Relaxed structures: P63/mmc Nb2AlC(0001) on P63/mmc Ru(0001)

3 cells of Nb2AlC(0001) on 4 of Ru(0001), with [01-10] along [11-20]; the film is strained by +0.7% and +0.7% in the plane and −0.5% along its normal. The learned potential PET-MAD placed the film on the substrate, for up to three pairs of terminations. DFT then relaxed up to 6 Å on each side of the interface, with the rest of the substrate held and the rest of the film rigid, and the same atoms of each slab alone.

The interface (6 Al, 6 C, 12 Nb and 24 Ru atoms), relaxed in r2SCAN+rVV10:
48
Lattice="5.3983 0 0 -2.6992 4.6751 0 0 0 38.4" pbc="T T F"
Ru 0.001 1.557 6.973
Ru 2.7 1.557 6.973
Ru -1.349 3.895 6.973
Ru 1.35 3.895 6.973
Ru 1.35 0.779 9.025
Ru 4.049 0.779 9.025
Ru 0 3.117 9.025
Ru 2.699 3.117 9.025
Ru -0.001 1.557 11.177
Ru 2.699 1.557 11.177
Ru -1.35 3.895 11.177
Ru 1.349 3.895 11.177
Ru 1.33 0.787 13.302
Ru 4.038 0.783 13.318
Ru -0.004 3.129 13.305
Ru 2.695 3.112 13.304
Ru 2.673 1.532 15.416
Ru -0.016 1.591 15.417
Ru -1.354 3.898 15.421
Ru 1.379 3.894 15.416
Ru 1.225 0.751 17.544
Ru 4.041 0.785 17.531
Ru 2.778 3.029 17.542
Ru 0.029 3.253 17.545
Nb 2.299 0.786 19.842
Nb -0.463 2.292 19.837
Nb 2.215 3.932 19.841
C 1.35 2.337 21.079
C -1.35 3.895 21.061
C 4.049 0.779 21.15
Nb 0.46 0.776 22.336
Nb 3.144 2.345 22.336
Nb 0.442 3.884 22.339
Al 2.249 0.779 24.571
Al -0.45 2.338 24.571
Al 2.249 3.896 24.571
Nb 0.451 0.777 26.794
Nb 3.15 2.336 26.794
Nb 0.451 3.894 26.794
C 4.048 0.777 28.038
C 1.349 2.335 28.038
C -1.35 3.894 28.038
Nb 2.25 0.775 29.265
Nb -0.449 2.333 29.265
Nb 2.25 3.892 29.265
Al 0.463 0.779 31.468
Al 3.162 2.337 31.468
Al 0.463 3.896 31.468

The strained slab of P63/mmc Nb2AlC(0001) alone (6 Al, 6 C and 12 Nb atoms), relaxed in r2SCAN+rVV10:
24
Lattice="5.3983 0 0 -2.6992 4.6751 0 0 0 25.6" pbc="T T F"
Nb 2.244 0.778 6.999
Nb -0.455 2.337 6.999
Nb 2.244 3.895 6.999
C 4.046 0.783 8.161
C 1.346 2.341 8.161
C -1.353 3.9 8.161
Nb 0.449 0.786 9.418
Nb 3.148 2.344 9.418
Nb 0.449 3.903 9.418
Al 2.248 0.787 11.666
Al -0.452 2.345 11.666
Al 2.248 3.904 11.666
Nb 0.449 0.784 13.889
Nb 3.148 2.343 13.889
Nb 0.449 3.901 13.889
C 4.047 0.784 15.132
C 1.347 2.343 15.132
C -1.352 3.901 15.132
Nb 2.248 0.782 16.36
Nb -0.451 2.341 16.36
Nb 2.248 3.899 16.36
Al 0.462 0.786 18.562
Al 3.161 2.345 18.562
Al 0.462 3.903 18.562

The interface (6 Al, 6 C, 12 Nb and 24 Ru atoms), relaxed in r2SCAN+rVV10:
48
Lattice="5.3983 0 0 -2.6992 4.6751 0 0 0 38.4" pbc="T T F"
Ru 0.001 1.557 7.13
Ru 2.7 1.557 7.13
Ru -1.349 3.895 7.13
Ru 1.35 3.895 7.13
Ru 1.35 0.779 9.182
Ru 4.049 0.779 9.182
Ru 0 3.117 9.182
Ru 2.699 3.117 9.182
Ru -0.001 1.557 11.334
Ru 2.699 1.557 11.334
Ru -1.35 3.895 11.334
Ru 1.349 3.895 11.334
Ru 1.345 0.779 13.467
Ru 4.037 0.782 13.466
Ru -0.007 3.122 13.465
Ru 2.692 3.119 13.478
Ru -0.006 1.559 15.553
Ru 2.69 1.552 15.587
Ru -1.342 3.895 15.589
Ru 1.342 3.906 15.589
Ru 1.319 0.779 17.661
Ru 4.051 0.808 17.662
Ru 0.006 3.099 17.661
Ru 2.693 3.12 17.679
Al 2.603 1.551 19.756
Al -1.299 3.824 19.755
Al 1.38 3.987 19.754
Nb -0.007 1.562 21.906
Nb 2.694 0.003 22.065
Nb 2.695 3.123 22.08
C 0.882 0.036 23.245
C 3.628 1.564 23.244
C 0.877 3.094 23.246
Nb 4.499 0.016 24.482
Nb 1.79 1.566 24.482
Nb -0.897 3.12 24.483
Al 2.696 0.004 26.711
Al -0.004 1.563 26.711
Al 2.695 3.121 26.711
Nb 4.494 0.005 28.939
Nb 1.795 1.563 28.939
Nb -0.904 3.121 28.939
C 0.894 0.003 30.173
C 3.593 1.561 30.173
C 0.894 3.12 30.173
Nb 2.693 0.003 31.34
Nb -0.006 1.561 31.34
Nb 2.693 3.119 31.34

The strained slab of P63/mmc Nb2AlC(0001) alone (6 Al, 6 C and 12 Nb atoms), relaxed in r2SCAN+rVV10:
24
Lattice="5.3983 0 0 -2.6992 4.6751 0 0 0 25.6" pbc="T T F"
Al 4.512 0 7.043
Al 1.813 1.558 7.043
Al -0.886 3.117 7.043
Nb 0.009 1.554 9.235
Nb 2.708 3.112 9.235
Nb 0.009 4.67 9.235
C 0.911 0 10.482
C 3.611 1.558 10.482
C 0.911 3.117 10.482
Nb 4.513 0.004 11.722
Nb 1.814 1.563 11.722
Nb -0.886 3.121 11.722
Al 0.012 1.557 13.936
Al 2.711 3.115 13.936
Al 0.012 4.673 13.936
Nb 1.811 1.557 16.164
Nb -0.888 3.115 16.164
Nb 1.811 4.674 16.164
C 3.609 1.555 17.397
C 0.91 3.114 17.397
C -1.789 4.672 17.397
Nb 0.009 1.555 18.565
Nb 2.709 3.113 18.565
Nb 0.009 4.672 18.565
